Relaxed structures from a DFT study of these cases:
- bis(dimethylamino)dimethylsilane adsorbed on amorphous MoO3 with 4.1 OH per nm² (a model of molybdenum's native oxide)
- the reaction SiMe2(NMe2)2 → SiC6H18N2(H)* (in which the surface's O-H bond parts, with what it took from the surface in brackets; SiMe2(NMe2)2 = bis(dimethylamino)dimethylsilane) on amorphous MoO3 with 4.1 OH per nm² (a model of molybdenum's native oxide)
- the reaction SiMe2(NMe2)2 → SiMe2(NMe2)* + NMe2* (SiMe2(NMe2)2 = bis(dimethylamino)dimethylsilane) on amorphous MoO3 with 4.1 OH per nm² (a model of molybdenum's native oxide)
- the reaction O-H* + SiMe2(NMe2)2 → O-SiMe2(NMe2)* + HNMe2 (SiMe2(NMe2)2 = bis(dimethylamino)dimethylsilane) on amorphous MoO3 with 4.1 OH per nm² (a model of molybdenum's native oxide)

They can include metastable forms and reference structures, such as a clean host or a free molecule. Learned potentials proposed many of the starting structures, and made any amorphous part.

A slab (C6H24Mo24N2O75Si), relaxed in r2SCAN+rVV10 with the first 43 atoms held:
132
Lattice="13 0 0 -6.5 11.2583 0 0 0 35" pbc="T T F"
O -2.15 4.494 6
O -0.95 9.185 7.228
O 8.567 1.091 7.396
Mo -2.117 4.834 7.626
O -1.539 6.527 7.747
O 6.435 5.624 7.984
O 9.152 5.327 8.115
O -0.499 4.086 8.322
O 10.257 3.019 8.43
O 5.812 8.746 8.506
O 2.169 2.164 8.592
O 3.189 4.625 8.637
Mo -1.074 8.255 8.609
O 0.763 7.199 8.722
Mo 8.962 1.84 8.828
O 2.924 8.847 8.979
O 7.749 3.328 9.081
Mo 7.602 5.463 9.164
O -2.623 8.65 9.317
O 4.824 2.537 9.488
Mo 2.947 3.269 9.6
O 0.022 9.267 9.84
O 9.829 0.616 9.915
O -0.38 1.605 9.936
O 7.693 7.056 9.885
Mo 1.635 8.255 9.87
Mo -0.29 3.282 9.985
O -5.095 9.765 10.029
O 7.378 1.193 10.089
Mo 6.277 8.704 10.109
O -2.503 11.09 10.23
Mo 6.331 2.698 10.397
O 1.331 3.843 10.587
O 6.424 4.612 10.554
O -1.199 6.78 10.633
O 5.244 7.024 10.683
O 5.21 9.742 10.908
Mo -3.538 9.984 10.949
O 9.081 5.018 10.977
O -1.529 3.874 11.064
O 2.178 7.141 11.236
O 3.85 4.557 11.278
O 2.118 9.838 11.312
O 3.043 2.053 11.449
Mo 9.026 0.251 11.624
O 9.084 2.451 11.696
Mo 4.912 5.759 11.885
O -2.707 8.593 11.98
O 5.968 2.435 12.053
Mo 9.679 4.038 12.273
Mo -1.504 7.233 12.257
O -4.086 10.899 12.349
O 7.133 8.281 12.372
O 10.33 0.198 12.662
O 0.162 7.735 12.768
O 7.552 0.519 12.851
O -2.135 5.748 12.939
O 0.854 2.019 13.019
Mo 2.768 1.694 13.13
O 6.13 5.149 13.09
O 3.909 6.669 13.084
Mo 1.966 7.069 13.208
O 11.104 3.087 13.5
O 4.544 0.738 13.62
O 8.613 4.389 13.609
O 3.313 3.099 13.878
O 1.476 5.593 13.858
Mo 6.287 1.161 13.992
Mo 7.079 8.38 14.107
Mo -0.52 2.25 14.242
O -1.876 8.016 14.459
O 2.191 8.207 14.474
O 6.574 2.826 14.627
O 5.66 9.259 14.667
O -4.5 9.156 14.77
O 11.968 0.719 14.919
O 2.145 0.771 14.92
Mo 6.761 4.748 14.892
O 7.19 6.724 14.864
H -2.243 10.735 14.947
H 2.826 9.508 15.026
O 6.562 0.194 15.337
O 3.299 10.328 15.365
O 0.063 3.224 15.513
O 5.35 4.926 15.755
O -2.475 10.377 15.829
H 2.41 4.449 15.944
H -0.826 4.672 15.89
H 8.523 6.843 15.921
Mo -2.471 8.366 16.037
O -1.561 5.302 16.069
O 8.064 4.597 16.222
H 1.297 6.636 16.292
Mo 4.86 10.422 16.285
O -3.612 6.841 16.393
Mo -4.39 11.055 16.417
O 10.253 2.897 16.627
O -6.113 10.662 16.644
Mo 9.885 4.569 16.812
C 2.479 4.292 17.025
O -1.197 8.114 17.086
H 10.703 1.428 17.153
H 2.306 3.237 17.233
H 3.506 4.546 17.323
C 1.597 6.515 17.339
O 4.837 9.065 17.267
H 2.627 6.893 17.423
O -3.841 9.309 17.387
O 10.931 0.5 17.453
O 2.469 0.893 17.638
N 1.518 5.123 17.717
H -4.546 8.78 17.774
H 0.938 7.128 17.947
H 0.501 2.241 18.4
O 9.893 4.853 18.473
H -0.997 3.152 18.597
C -0.019 2.956 19.038
Si 0.895 4.554 19.246
H -0.924 6.202 19.266
H 3.759 2.871 19.611
H 4.035 5.357 19.744
H -0.192 2.484 20.009
C -0.165 5.884 19.984
H 2.235 2.165 20.164
C 2.943 2.971 20.343
N 2.295 4.261 20.251
H 0.393 6.767 20.298
H 2.7 6.317 20.407
C 3.214 5.357 20.477
H -0.686 5.487 20.858
H 3.381 2.841 21.34
H 3.663 5.28 21.473

A slab (C6H24Mo24N2O75Si), relaxed in r2SCAN+rVV10 with the first 43 atoms held:
132
Lattice="13 0 0 -6.5 11.2583 0 0 0 35" pbc="T T F"
O -2.15 4.494 6
O -0.95 9.185 7.228
O 8.567 1.091 7.396
Mo -2.117 4.834 7.626
O -1.539 6.527 7.747
O 6.435 5.624 7.984
O 9.152 5.327 8.115
O -0.499 4.086 8.322
O 10.257 3.019 8.43
O 5.812 8.746 8.506
O 2.169 2.164 8.592
O 3.189 4.625 8.637
Mo -1.074 8.255 8.609
O 0.763 7.199 8.722
Mo 8.962 1.84 8.828
O 2.924 8.847 8.979
O 7.749 3.328 9.081
Mo 7.602 5.463 9.164
O -2.623 8.65 9.317
O 4.824 2.537 9.488
Mo 2.947 3.269 9.6
O 0.022 9.267 9.84
O 9.829 0.616 9.915
O -0.38 1.605 9.936
O 7.693 7.056 9.885
Mo 1.635 8.255 9.87
Mo -0.29 3.282 9.985
O -5.095 9.765 10.029
O 7.378 1.193 10.089
Mo 6.277 8.704 10.109
O -2.503 11.09 10.23
Mo 6.331 2.698 10.397
O 1.331 3.843 10.587
O 6.424 4.612 10.554
O -1.199 6.78 10.633
O 5.244 7.024 10.683
O 5.21 9.742 10.908
Mo -3.538 9.984 10.949
O 9.081 5.018 10.977
O -1.529 3.874 11.064
O 2.178 7.141 11.236
O 3.85 4.557 11.278
O 2.118 9.838 11.312
O 3.043 2.053 11.45
Mo 9.026 0.251 11.624
O 9.084 2.451 11.697
Mo 4.912 5.759 11.885
O -2.707 8.593 11.98
O 5.967 2.434 12.052
Mo 9.678 4.038 12.273
Mo -1.504 7.234 12.257
O -4.086 10.899 12.35
O 7.132 8.281 12.372
O 10.33 0.197 12.662
O 0.162 7.735 12.768
O 7.551 0.518 12.851
O -2.135 5.749 12.94
O 0.854 2.019 13.019
Mo 2.767 1.694 13.13
O 6.13 5.148 13.09
O 3.909 6.669 13.084
Mo 1.966 7.069 13.208
O 11.105 3.088 13.5
O 4.544 0.737 13.62
O 8.614 4.39 13.61
O 3.313 3.098 13.878
O 1.476 5.592 13.858
Mo 6.287 1.161 13.992
Mo 7.078 8.381 14.107
Mo -0.52 2.251 14.242
O -1.877 8.017 14.46
O 2.191 8.206 14.474
O 6.573 2.826 14.627
O 5.66 9.26 14.666
O -4.5 9.156 14.77
O 11.967 0.719 14.919
O 2.144 0.771 14.921
Mo 6.757 4.748 14.894
O 7.187 6.724 14.865
H -2.243 10.735 14.947
H 2.826 9.508 15.026
O 6.562 0.194 15.338
O 3.298 10.329 15.364
O 0.064 3.224 15.513
O 5.346 4.925 15.757
O -2.476 10.378 15.83
H -0.827 4.672 15.89
H 8.522 6.844 15.921
H 2.41 4.447 15.95
Mo -2.472 8.366 16.038
O -1.562 5.302 16.069
O 8.063 4.597 16.222
H 1.295 6.634 16.293
Mo 4.859 10.423 16.284
O -3.613 6.842 16.393
Mo -4.391 11.055 16.417
O 10.252 2.897 16.626
O -6.115 10.662 16.644
Mo 9.884 4.569 16.812
C 2.48 4.295 17.031
O -1.199 8.114 17.087
H 10.701 1.428 17.152
H 2.311 3.239 17.244
H 3.507 4.553 17.328
C 1.593 6.516 17.34
O 4.835 9.065 17.267
H 2.623 6.898 17.425
O -3.842 9.31 17.388
O 10.93 0.5 17.452
O 2.467 0.893 17.639
N 1.518 5.125 17.722
H -4.548 8.78 17.774
H 0.932 7.129 17.946
H 0.499 2.242 18.405
O 9.892 4.853 18.473
H -0.998 3.156 18.592
C -0.023 2.959 19.039
Si 0.892 4.556 19.249
H -0.925 6.207 19.268
H 3.75 2.86 19.631
H 4.039 5.345 19.754
H -0.203 2.488 20.01
C -0.167 5.887 19.987
H 2.22 2.164 20.179
N 2.29 4.26 20.256
H 0.392 6.769 20.302
C 2.931 2.968 20.357
H 2.704 6.315 20.402
C 3.212 5.354 20.481
H -0.69 5.491 20.86
H 3.363 2.84 21.357
H 3.655 5.281 21.481

A slab (C6H24Mo24N2O75Si), relaxed in r2SCAN+rVV10 with the first 43 atoms held:
132
Lattice="13 0 0 -6.5 11.2583 0 0 0 35" pbc="T T F"
O -2.15 4.494 6
O -0.95 9.185 7.228
O 8.567 1.091 7.396
Mo -2.117 4.834 7.626
O -1.539 6.527 7.747
O 6.435 5.624 7.984
O 9.152 5.327 8.115
O -0.499 4.086 8.322
O 10.257 3.019 8.43
O 5.812 8.746 8.506
O 2.169 2.164 8.592
O 3.189 4.625 8.637
Mo -1.074 8.255 8.609
O 0.763 7.199 8.722
Mo 8.962 1.84 8.828
O 2.924 8.847 8.979
O 7.749 3.328 9.081
Mo 7.602 5.463 9.164
O -2.623 8.65 9.317
O 4.824 2.537 9.488
Mo 2.947 3.269 9.6
O 0.022 9.267 9.84
O 9.829 0.616 9.915
O -0.38 1.605 9.936
O 7.693 7.056 9.885
Mo 1.635 8.255 9.87
Mo -0.29 3.282 9.985
O -5.095 9.765 10.029
O 7.378 1.193 10.089
Mo 6.277 8.704 10.109
O -2.503 11.09 10.23
Mo 6.331 2.698 10.397
O 1.331 3.843 10.587
O 6.424 4.612 10.554
O -1.199 6.78 10.633
O 5.244 7.024 10.683
O 5.21 9.742 10.908
Mo -3.538 9.984 10.949
O 9.081 5.018 10.977
O -1.529 3.874 11.064
O 2.178 7.141 11.236
O 3.85 4.557 11.278
O 2.118 9.838 11.312
O 3.035 2.036 11.43
Mo 9.018 0.256 11.616
O 9.067 2.45 11.696
Mo 4.935 5.742 11.887
O 5.949 2.433 12.05
O -2.704 8.599 11.966
Mo 9.654 4.04 12.29
Mo -1.503 7.236 12.257
O 7.134 8.298 12.339
O -4.09 10.904 12.352
O 10.318 0.209 12.658
O 7.522 0.531 12.832
O 0.174 7.693 12.776
O -2.16 5.767 12.944
O 0.83 2.031 12.971
Mo 2.719 1.68 13.101
O 6.127 5.095 13.104
O 3.928 6.653 13.072
Mo 1.97 7.014 13.21
O 11.102 3.102 13.495
O 4.54 0.72 13.603
O 8.601 4.365 13.632
O 3.301 3.072 13.848
O 1.498 5.512 13.803
Mo 6.256 1.194 13.95
Mo 7.084 8.383 14.075
Mo -0.53 2.247 14.22
O -1.843 8.112 14.407
O 2.189 8.109 14.515
O 6.453 2.892 14.602
O -4.514 9.197 14.739
O 5.633 9.206 14.653
O 7.261 6.727 14.784
O 11.952 0.703 14.86
O 2.098 0.784 14.91
H -2.278 10.803 14.941
Mo 6.591 4.764 15.01
H 2.792 9.446 14.976
O 6.582 0.257 15.309
O 3.261 10.295 15.256
O 0.066 3.196 15.503
O 5.146 5.447 15.496
H -0.823 4.658 15.786
H 8.585 6.867 15.764
O -2.496 10.442 15.827
O -1.552 5.305 15.931
Mo -2.44 8.428 15.991
H 3.973 3.33 16.094
O 7.991 4.766 16.218
Mo 4.798 10.406 16.213
H 4.915 1.828 16.29
O -3.556 6.871 16.259
Mo -4.459 11.04 16.396
O 10.139 2.952 16.452
O 6.823 10.61 16.599
Mo 9.875 4.636 16.677
H 7.367 2.198 16.802
C 4.604 2.755 16.769
H 10.635 1.442 17.012
O -1.167 8.153 17.03
N 5.778 3.54 17.186
O 4.714 9.089 17.245
O 10.849 0.526 17.334
O -3.849 9.308 17.349
H 3.059 5.07 17.423
H 4.016 6.546 17.449
H 6.292 7.049 17.486
O 2.339 0.862 17.645
H 4.002 2.455 17.631
C 6.854 2.653 17.651
H -4.533 8.751 17.738
C 3.767 5.651 18.015
H 7.577 3.213 18.243
H 7.927 6.949 18.176
H 6.448 1.842 18.264
O 9.944 4.879 18.342
C 6.854 6.923 18.413
Si 5.249 4.67 18.546
H 3.253 5.969 18.927
N 6.536 5.667 19.057
H 6.614 7.779 19.061
H 3.867 2.992 19.738
C 4.783 3.543 19.962
H 8.379 5.502 20.062
H 5.549 2.818 20.236
C 7.306 5.465 20.273
H 7.085 4.497 20.718
H 4.581 4.16 20.841
H 7.077 6.241 21.017

A slab (C6H24Mo24N2O75Si), relaxed in r2SCAN+rVV10 with the first 43 atoms held:
132
Lattice="13 0 0 -6.5 11.2583 0 0 0 35" pbc="T T F"
O -2.15 4.494 6
O -0.95 9.185 7.228
O 8.567 1.091 7.396
Mo -2.117 4.834 7.626
O -1.539 6.527 7.747
O 6.435 5.624 7.984
O 9.152 5.327 8.115
O -0.499 4.086 8.322
O 10.257 3.019 8.43
O 5.812 8.746 8.506
O 2.169 2.164 8.592
O 3.189 4.625 8.637
Mo -1.074 8.255 8.609
O 0.763 7.199 8.722
Mo 8.962 1.84 8.828
O 2.924 8.847 8.979
O 7.749 3.328 9.081
Mo 7.602 5.463 9.164
O -2.623 8.65 9.317
O 4.824 2.537 9.488
Mo 2.947 3.269 9.6
O 0.022 9.267 9.84
O 9.829 0.616 9.915
O -0.38 1.605 9.936
O 7.693 7.056 9.885
Mo 1.635 8.255 9.87
Mo -0.29 3.282 9.985
O -5.095 9.765 10.029
O 7.378 1.193 10.089
Mo 6.277 8.704 10.109
O -2.503 11.09 10.23
Mo 6.331 2.698 10.397
O 1.331 3.843 10.587
O 6.424 4.612 10.554
O -1.199 6.78 10.633
O 5.244 7.024 10.683
O 5.21 9.742 10.908
Mo -3.538 9.984 10.949
O 9.081 5.018 10.977
O -1.529 3.874 11.064
O 2.178 7.141 11.236
O 3.85 4.557 11.278
O 2.118 9.838 11.312
O 3.028 2.052 11.466
Mo 9.04 0.247 11.623
O 9.092 2.448 11.711
Mo 4.908 5.762 11.884
O -2.722 8.579 11.964
O 5.988 2.456 12.06
Mo 9.675 4.044 12.28
Mo -1.512 7.233 12.261
O 7.081 8.216 12.339
O -4.091 10.898 12.344
O 10.342 0.185 12.661
O 0.163 7.742 12.763
O 7.562 0.514 12.851
O -2.135 5.741 12.933
O 0.858 2.072 13.044
O 6.121 5.127 13.105
O 3.915 6.67 13.07
Mo 2.755 1.687 13.156
Mo 1.945 7.071 13.21
O 4.607 0.715 13.537
O 11.105 3.124 13.517
O 8.61 4.399 13.617
O 1.483 5.583 13.845
O 3.372 3.064 13.897
Mo 6.298 1.173 13.969
Mo 7.047 8.357 14.071
Mo -0.518 2.291 14.262
O -1.883 7.986 14.407
O 2.209 8.192 14.48
O 6.566 2.863 14.624
O 5.644 9.269 14.625
O -4.514 9.136 14.654
H -2.226 10.675 14.741
O 2.216 0.722 14.88
O 11.95 0.755 14.898
Mo 6.732 4.744 14.905
O 7.138 6.715 14.871
H 2.861 9.505 15.028
O 6.582 0.252 15.342
O 3.331 10.323 15.372
O 0.047 3.243 15.562
O -2.411 10.351 15.645
O 5.318 4.925 15.764
H -0.809 4.616 15.986
H 8.51 6.849 16.004
Mo -2.457 8.367 16.002
O 8.001 4.623 16.225
O -1.512 5.277 16.209
O -3.569 6.761 16.325
Mo 4.911 10.423 16.266
Mo -4.325 10.934 16.377
O -6.099 10.647 16.549
O 10.162 2.936 16.606
Mo 9.869 4.611 16.831
H 10.716 1.412 17.132
O -1.167 8.143 17.051
O -3.792 9.258 17.188
O 4.88 9.08 17.272
O 10.98 0.51 17.449
O 2.548 0.729 17.639
H 7.23 8.01 18.42
O 9.808 4.852 18.506
H -3.344 8.942 18.763
H 6.303 10.027 19.054
H 0.534 0.352 19.343
H 7.868 6.596 19.26
C 7.322 7.533 19.398
H -1.323 7.831 19.363
H -1.506 10.199 19.578
H -2.715 6.78 19.654
H 6.315 7.292 19.744
N -3.12 8.86 19.786
C 6.568 10.744 19.826
H -3.081 10.967 19.869
C -2.213 7.693 19.972
C -2.438 10.132 20.139
H 5.642 11.077 20.307
Si -4.804 8.627 20.599
N -5.545 10.134 20.811
H -1.942 7.621 21.024
H -2.224 10.147 21.208
H 1.777 0.677 21.556
C -5.234 11.03 21.908
H 8.917 6.807 22.101
C -4.401 7.842 22.236
H 0.346 0.088 22.414
H -4.596 10.544 22.647
H -3.617 8.361 22.791
H 7.702 7.837 22.859

A slab (C6H24Mo24N2O75Si), relaxed in r2SCAN+rVV10 with the first 43 atoms held:
132
Lattice="13 0 0 -6.5 11.2583 0 0 0 35" pbc="T T F"
O -2.15 4.494 6
O -0.95 9.185 7.228
O 8.567 1.091 7.396
Mo -2.117 4.834 7.626
O -1.539 6.527 7.747
O 6.435 5.624 7.984
O 9.152 5.327 8.115
O -0.499 4.086 8.322
O 10.257 3.019 8.43
O 5.812 8.746 8.506
O 2.169 2.164 8.592
O 3.189 4.625 8.637
Mo -1.074 8.255 8.609
O 0.763 7.199 8.722
Mo 8.962 1.84 8.828
O 2.924 8.847 8.979
O 7.749 3.328 9.081
Mo 7.602 5.463 9.164
O -2.623 8.65 9.317
O 4.824 2.537 9.488
Mo 2.947 3.269 9.6
O 0.022 9.267 9.84
O 9.829 0.616 9.915
O -0.38 1.605 9.936
O 7.693 7.056 9.885
Mo 1.635 8.255 9.87
Mo -0.29 3.282 9.985
O -5.095 9.765 10.029
O 7.378 1.193 10.089
Mo 6.277 8.704 10.109
O -2.503 11.09 10.23
Mo 6.331 2.698 10.397
O 1.331 3.843 10.587
O 6.424 4.612 10.554
O -1.199 6.78 10.633
O 5.244 7.024 10.683
O 5.21 9.742 10.908
Mo -3.538 9.984 10.949
O 9.081 5.018 10.977
O -1.529 3.874 11.064
O 2.178 7.141 11.236
O 3.85 4.557 11.278
O 2.118 9.838 11.312
O 3.023 2.046 11.434
Mo 9.027 0.252 11.622
O 9.07 2.452 11.699
Mo 4.907 5.763 11.884
O -2.708 8.586 11.981
O 5.974 2.456 12.058
Mo 9.675 4.037 12.279
Mo -1.507 7.23 12.258
O -4.086 10.898 12.345
O 7.138 8.28 12.356
O 10.324 0.197 12.666
O 7.541 0.519 12.846
O 0.162 7.749 12.769
O -2.125 5.738 12.933
O 0.841 2.018 13.04
Mo 2.742 1.709 13.127
O 6.132 5.138 13.092
O 3.914 6.668 13.071
Mo 1.95 7.085 13.208
O 11.082 3.058 13.502
O 4.581 0.739 13.557
O 8.621 4.4 13.622
O 3.332 3.11 13.843
O 1.485 5.612 13.871
Mo 6.279 1.198 13.959
Mo 7.087 8.404 14.094
Mo -0.551 2.215 14.265
O -1.874 7.969 14.446
O 2.237 8.228 14.455
O 6.556 2.884 14.611
O 5.698 9.311 14.616
O -4.469 9.136 14.766
O 2.245 0.775 14.876
Mo 6.727 4.775 14.901
O 7.154 6.725 14.857
H -2.192 10.665 14.897
O 11.936 0.697 14.952
H 3 9.502 14.991
O 6.557 0.275 15.336
O 3.414 10.321 15.391
O 0.014 3.199 15.537
O 5.303 4.951 15.742
O -2.399 10.336 15.794
H -0.862 4.626 15.857
H 8.5 6.855 15.919
O -1.588 5.269 16.048
Mo -2.457 8.336 16.025
O 7.984 4.629 16.231
O -3.631 6.822 16.381
Mo -4.301 11.082 16.404
Mo 4.888 10.41 16.46
O 10.147 2.897 16.588
O -6.013 10.765 16.609
Mo 9.857 4.575 16.799
H 1.547 10.58 16.795
H 2.476 8.414 16.882
H 10.976 1.485 17.144
O -1.177 8.062 17.062
O 5.342 8.947 17.161
O -3.799 9.312 17.373
O 11.371 0.672 17.545
H 8.797 0.683 17.648
O 2.605 0.912 17.613
H -4.536 8.806 17.733
C 1.991 10.899 17.734
C 2.719 8.632 17.923
N 3.151 10.042 18.053
H 3.511 7.959 18.245
O 9.888 4.832 18.46
H 1.822 8.45 18.518
H 1.226 10.816 18.514
H -5.841 10.909 19.215
H 6.579 8.455 19.359
H 10.32 1.671 19.556
Si 3.744 10.421 19.776
H -0.455 0.811 19.924
N 5.393 10.071 20.027
C 6.45 11.067 20.036
C 9.867 0.93 20.212
H 8.789 1.104 20.226
H 5.105 7.992 20.205
C 5.908 8.728 20.186
H 1.634 9.483 20.697
H 2.897 8.261 20.773
C 2.701 9.328 20.874
H -5.989 11.016 20.978
H 6.474 8.636 21.121
H 10.234 1.108 21.226
H 2.905 9.607 21.91

A slab (C6H24Mo24N2O75Si), relaxed in r2SCAN+rVV10 with the first 43 atoms held:
132
Lattice="13 0 0 -6.5 11.2583 0 0 0 35" pbc="T T F"
O -2.15 4.494 6
O -0.95 9.185 7.228
O 8.567 1.091 7.396
Mo -2.117 4.834 7.626
O -1.539 6.527 7.747
O 6.435 5.624 7.984
O 9.152 5.327 8.115
O -0.499 4.086 8.322
O 10.257 3.019 8.43
O 5.812 8.746 8.506
O 2.169 2.164 8.592
O 3.189 4.625 8.637
Mo -1.074 8.255 8.609
O 0.763 7.199 8.722
Mo 8.962 1.84 8.828
O 2.924 8.847 8.979
O 7.749 3.328 9.081
Mo 7.602 5.463 9.164
O -2.623 8.65 9.317
O 4.824 2.537 9.488
Mo 2.947 3.269 9.6
O 0.022 9.267 9.84
O 9.829 0.616 9.915
O -0.38 1.605 9.936
O 7.693 7.056 9.885
Mo 1.635 8.255 9.87
Mo -0.29 3.282 9.985
O -5.095 9.765 10.029
O 7.378 1.193 10.089
Mo 6.277 8.704 10.109
O -2.503 11.09 10.23
Mo 6.331 2.698 10.397
O 1.331 3.843 10.587
O 6.424 4.612 10.554
O -1.199 6.78 10.633
O 5.244 7.024 10.683
O 5.21 9.742 10.908
Mo -3.538 9.984 10.949
O 9.081 5.018 10.977
O -1.529 3.874 11.064
O 2.178 7.141 11.236
O 3.85 4.557 11.278
O 2.118 9.838 11.312
O 3.045 2.06 11.464
Mo 9.029 0.249 11.621
O 9.093 2.452 11.698
Mo 4.909 5.763 11.886
O -2.705 8.595 11.978
O 5.968 2.43 12.052
Mo 9.681 4.04 12.272
Mo -1.506 7.235 12.258
O -4.088 10.9 12.349
O 7.134 8.276 12.372
O 10.335 0.199 12.658
O 7.55 0.513 12.838
O 0.158 7.731 12.778
O -2.142 5.752 12.94
O 0.843 2.017 13.011
Mo 2.758 1.692 13.138
O 6.141 5.158 13.06
O 3.905 6.666 13.093
Mo 1.958 7.043 13.214
O 11.11 3.105 13.513
O 4.531 0.745 13.634
O 8.605 4.382 13.606
O 1.467 5.548 13.813
O 3.285 3.092 13.909
Mo 6.288 1.14 13.988
Mo 7.062 8.374 14.106
Mo -0.515 2.26 14.246
O -1.903 8.038 14.462
O 2.175 8.14 14.518
O 6.601 2.779 14.639
O 5.624 9.235 14.647
O -4.532 9.173 14.775
O 11.952 0.729 14.914
O 2.103 0.762 14.924
Mo 6.781 4.742 14.867
O 7.189 6.723 14.878
H 2.79 9.498 14.995
H -2.266 10.761 14.981
O 6.561 0.143 15.317
O 3.259 10.338 15.291
O 0.084 3.229 15.515
O 5.335 4.884 15.688
H -0.859 4.663 15.872
H 8.528 6.85 15.937
O -2.508 10.4 15.86
O -1.58 5.298 16.082
Mo -2.474 8.381 16.05
O 8.086 4.588 16.232
H 2.736 5.498 16.171
Mo 4.803 10.424 16.245
O -3.61 6.857 16.415
Mo -4.455 11.036 16.414
O 6.826 10.609 16.623
O 10.267 2.897 16.709
H 4.27 2.938 16.843
Mo 9.876 4.571 16.851
H 3.778 6.763 16.851
H 5.689 1.847 16.952
H 10.68 1.447 17.144
C 2.99 6.05 17.084
O -1.183 8.132 17.075
O 4.724 9.07 17.231
H 6.078 6.698 17.32
O 10.875 0.495 17.416
H 2.1 6.609 17.396
O -3.871 9.305 17.396
C 4.999 2.482 17.514
O 2.35 0.875 17.649
H 1.974 3.661 17.664
H -4.57 8.752 17.76
H 7.576 2.525 18.124
N 3.401 5.139 18.138
H 4.452 1.827 18.206
N 5.738 3.495 18.223
C 6.105 6.43 18.375
C 2.34 4.227 18.529
O 9.827 4.897 18.508
H 7.133 6.159 18.637
Si 4.983 5.01 18.784
C 6.935 3.012 18.868
H 1.491 4.782 18.946
H 5.817 7.309 18.955
H 2.685 3.511 19.275
H 7.495 3.828 19.323
H 6.706 2.263 19.639
C 4.884 4.803 20.644
H 4.322 3.915 20.935
H 5.885 4.723 21.071
H 4.396 5.676 21.083

A slab (C4H17Mo24NO75Si), relaxed in r2SCAN+rVV10 with the first 43 atoms held:
122
Lattice="13 0 0 -6.5 11.2583 0 0 0 35" pbc="T T F"
O -2.151 4.494 6
O -0.95 9.185 7.228
O 8.567 1.091 7.396
Mo -2.117 4.834 7.626
O -1.539 6.527 7.747
O 6.435 5.624 7.984
O 9.152 5.327 8.115
O -0.499 4.087 8.322
O 10.257 3.019 8.429
O 5.813 8.746 8.506
O 2.169 2.164 8.592
O 3.189 4.625 8.637
Mo -1.074 8.255 8.609
O 0.763 7.199 8.722
Mo 8.963 1.84 8.828
O 2.924 8.847 8.979
O 7.749 3.328 9.081
Mo 7.602 5.463 9.164
O -2.623 8.65 9.317
O 4.824 2.537 9.488
Mo 2.947 3.269 9.6
O 0.022 9.267 9.84
O 9.829 0.616 9.915
O -0.38 1.605 9.936
O 7.693 7.056 9.885
Mo 1.635 8.255 9.87
Mo -0.291 3.282 9.985
O -5.095 9.765 10.029
O 7.378 1.193 10.089
Mo 6.277 8.704 10.109
O -2.503 11.09 10.23
Mo 6.331 2.698 10.397
O 1.331 3.843 10.587
O 6.424 4.612 10.554
O -1.199 6.78 10.633
O 5.244 7.024 10.683
O 5.21 9.742 10.908
Mo -3.538 9.984 10.949
O 9.081 5.018 10.977
O -1.529 3.874 11.064
O 2.178 7.141 11.236
O 3.85 4.557 11.278
O 2.118 9.838 11.312
O 3.039 2.053 11.456
Mo 9.026 0.251 11.62
O 9.074 2.452 11.709
Mo 4.91 5.76 11.886
O -2.718 8.587 11.966
O 5.974 2.444 12.055
Mo 9.672 4.041 12.28
Mo -1.509 7.237 12.259
O -4.091 10.897 12.348
O 7.112 8.25 12.371
O 10.332 0.201 12.653
O 7.54 0.506 12.847
O 0.162 7.737 12.77
O -2.141 5.754 12.937
O 0.85 2.057 13
Mo 2.743 1.681 13.134
O 6.116 5.113 13.103
O 3.918 6.669 13.072
Mo 1.949 7.064 13.214
O 11.106 3.122 13.496
O 4.571 0.713 13.582
O 8.613 4.402 13.62
O 1.484 5.575 13.842
O 3.335 3.055 13.9
Mo 6.283 1.158 13.979
Mo 7.042 8.366 14.105
Mo -0.515 2.286 14.235
O -1.89 8.035 14.413
O 2.202 8.182 14.487
O 6.575 2.844 14.622
O 5.631 9.269 14.631
O -4.529 9.118 14.775
H -2.278 10.721 14.848
O 2.127 0.712 14.87
O 11.964 0.751 14.884
Mo 6.727 4.734 14.91
O 7.103 6.711 14.869
H 2.825 9.541 15.001
O 6.57 0.225 15.341
O 3.291 10.381 15.285
O 0.076 3.245 15.512
O -2.481 10.38 15.744
O 5.313 4.896 15.769
H -0.792 4.682 15.871
O -1.53 5.313 16.041
H 8.493 6.878 16.029
Mo -2.468 8.384 16.002
O 8.005 4.632 16.217
Mo 4.835 10.455 16.249
O -3.579 6.8 16.329
Mo -4.407 11.003 16.392
O 10.197 2.927 16.487
O 6.845 10.644 16.599
Mo 9.901 4.599 16.744
O -1.171 8.138 17.018
H 10.661 1.457 17.087
O 4.733 9.101 17.226
O 10.895 0.542 17.406
O -3.824 9.292 17.357
O 2.44 0.874 17.574
H 6.636 7.798 17.838
O 9.92 4.811 18.411
H 7.754 6.553 18.423
C 7.316 7.527 18.648
Si -4.339 8.776 18.925
H 0.072 0.249 19.287
H -2.54 7.128 19.251
H 6.051 9.817 19.311
H 6.712 7.41 19.55
C -2.827 8.068 19.725
H -1.965 8.735 19.678
N -4.924 10.111 19.8
C 6.692 10.547 19.803
H 2.388 0.779 20.094
H -3.014 10.703 20.459
C -4.052 11.028 20.515
H -3.041 7.855 20.775
H 6.337 10.674 20.833
H -4.338 11.08 21.572
